Relaxed surfaces of N10C17Be49 (F-43m)

Miller indices refer to the conventional cell with roughly a = 12.7 Å. A slab's termination, or an adsorbate's site, needn't be the most stable one. Unless it was free, the lattice is the bulk crystal's, which may come from another functional.

A (111) slab (98 Be, 34 C and 20 N atoms), relaxed in r2SCAN with the first 50 atoms held:
152
Lattice="8.9804 0 0 -4.4902 7.7772 0 0 0 26.9883" pbc="T T F"
Be 2.973 1.717 11.68
Be 6.007 1.717 11.68
Be 4.49 4.344 11.68
Be -1.377 4.39 11.794
Be 1.377 4.39 11.794
Be 0 6.775 11.794
C 4.49 0.817 12.303
N 1.527 0.882 12.332
N 7.453 0.882 12.332
N 0 3.455 12.306
C 2.952 3.48 12.303
C 6.028 3.48 12.303
N -1.498 6.05 12.306
N 1.498 6.05 12.306
N 4.49 6.014 12.332
Be 0 0 12.689
Be -1.387 2.535 12.83
Be 1.387 2.535 12.83
Be -2.989 5.309 12.83
Be 2.989 5.309 12.83
Be -1.602 7.711 12.83
Be 1.602 7.711 12.83
Be 4.49 2.592 12.946
Be 0 3.595 14.042
Be -1.377 5.98 14.042
Be 1.377 5.98 14.042
Be 4.49 0.805 14.119
Be 1.477 0.853 14.123
Be 7.503 0.853 14.123
Be 2.943 3.486 14.119
Be 6.038 3.486 14.119
Be 4.49 6.072 14.123
C 0 0 14.706
C -1.466 2.622 14.73
C 1.466 2.622 14.73
C -2.952 5.196 14.73
C 2.952 5.196 14.73
C -1.486 7.736 14.73
C 1.486 7.736 14.73
C 4.49 2.592 14.751
N 0 5.185 14.753
Be 0 1.766 15.335
Be -2.96 6.894 15.335
Be 2.96 6.894 15.335
Be 3.016 1.741 15.353
Be 5.964 1.741 15.353
Be 4.49 4.294 15.353
Be -1.387 4.384 15.446
Be 1.387 4.384 15.446
Be 0 6.786 15.446
Be 1.492 0.861 6.852
Be 4.49 0.865 6.898
Be 7.489 0.861 6.852
Be 0 3.436 6.892
Be 2.994 3.456 6.898
Be 5.986 3.456 6.898
Be -1.515 6.059 6.892
Be 1.515 6.059 6.892
Be 4.49 6.055 6.852
N 0 0 7.236
C 0 5.185 7.342
C -1.48 2.566 7.373
C 1.48 2.566 7.373
C 4.49 2.592 7.363
C -3.008 5.212 7.373
C 3.008 5.212 7.373
C -1.527 7.776 7.373
C 1.527 7.776 7.373
Be 2.981 1.721 8.008
Be 6 1.721 8.008
Be -1.471 4.336 8.017
Be 1.471 4.336 8.017
Be 4.49 4.335 8.008
Be 0 6.883 8.017
Be 0 1.649 8.073
Be -3.062 6.952 8.073
Be 3.062 6.952 8.073
Be 2.969 0.007 9.295
Be 6.011 0.007 9.295
Be 1.49 2.568 9.295
Be 4.49 2.592 9.286
Be 7.49 2.568 9.295
Be 3.011 5.202 9.295
Be 5.969 5.202 9.295
Be 0 5.185 9.36
N 0 1.757 9.819
N -2.969 6.899 9.819
N 2.969 6.899 9.819
C 2.957 1.707 9.866
C 6.024 1.707 9.866
C -1.485 4.327 9.9
C 1.485 4.327 9.9
C 4.49 4.363 9.866
C 0 6.9 9.9
Be 4.49 0.822 10.516
Be 2.957 3.478 10.516
Be 6.023 3.478 10.516
Be 1.304 0.753 10.573
Be 7.677 0.753 10.573
Be 0 3.327 10.588
Be -1.609 6.114 10.588
Be 1.609 6.114 10.588
Be 4.49 6.272 10.573
Be 0 0 16.629
Be -1.492 2.597 16.622
Be 1.492 2.597 16.622
Be -2.987 5.186 16.622
Be 2.987 5.186 16.622
Be -1.495 7.771 16.622
Be 1.495 7.771 16.622
Be 4.49 2.592 16.666
N -1.534 4.299 17.144
N 1.534 4.299 17.144
N 0 6.957 17.144
C 3.002 1.733 17.222
C 5.978 1.733 17.222
C 0 1.767 17.232
C 4.49 4.31 17.222
C -2.96 6.894 17.232
C 2.96 6.894 17.232
Be 0 3.654 17.842
Be -1.325 5.95 17.842
Be 1.325 5.95 17.842
Be 4.49 0.784 17.896
Be 1.557 0.899 17.88
Be 7.423 0.899 17.88
Be 2.924 3.497 17.896
Be 6.057 3.497 17.896
Be 4.49 5.979 17.88
Be 0 1.723 19.088
Be -2.998 6.916 19.088
Be 2.998 6.916 19.088
Be 3.164 1.827 19.359
Be 5.816 1.827 19.359
Be 4.49 4.124 19.359
N 4.49 0.818 19.628
N 0 3.464 19.624
N 2.953 3.48 19.628
N 6.027 3.48 19.628
N -1.49 6.045 19.624
N 1.49 6.045 19.624
C 1.554 0.897 19.758
C 7.426 0.897 19.758
Be 0 5.185 19.784
C 4.49 5.982 19.758
Be -1.487 2.816 19.986
Be 1.487 2.816 19.986
Be -2.795 5.081 19.986
Be 2.795 5.081 19.986
Be -1.308 7.657 19.986
Be 1.308 7.657 19.986
Be 0 0 20.288
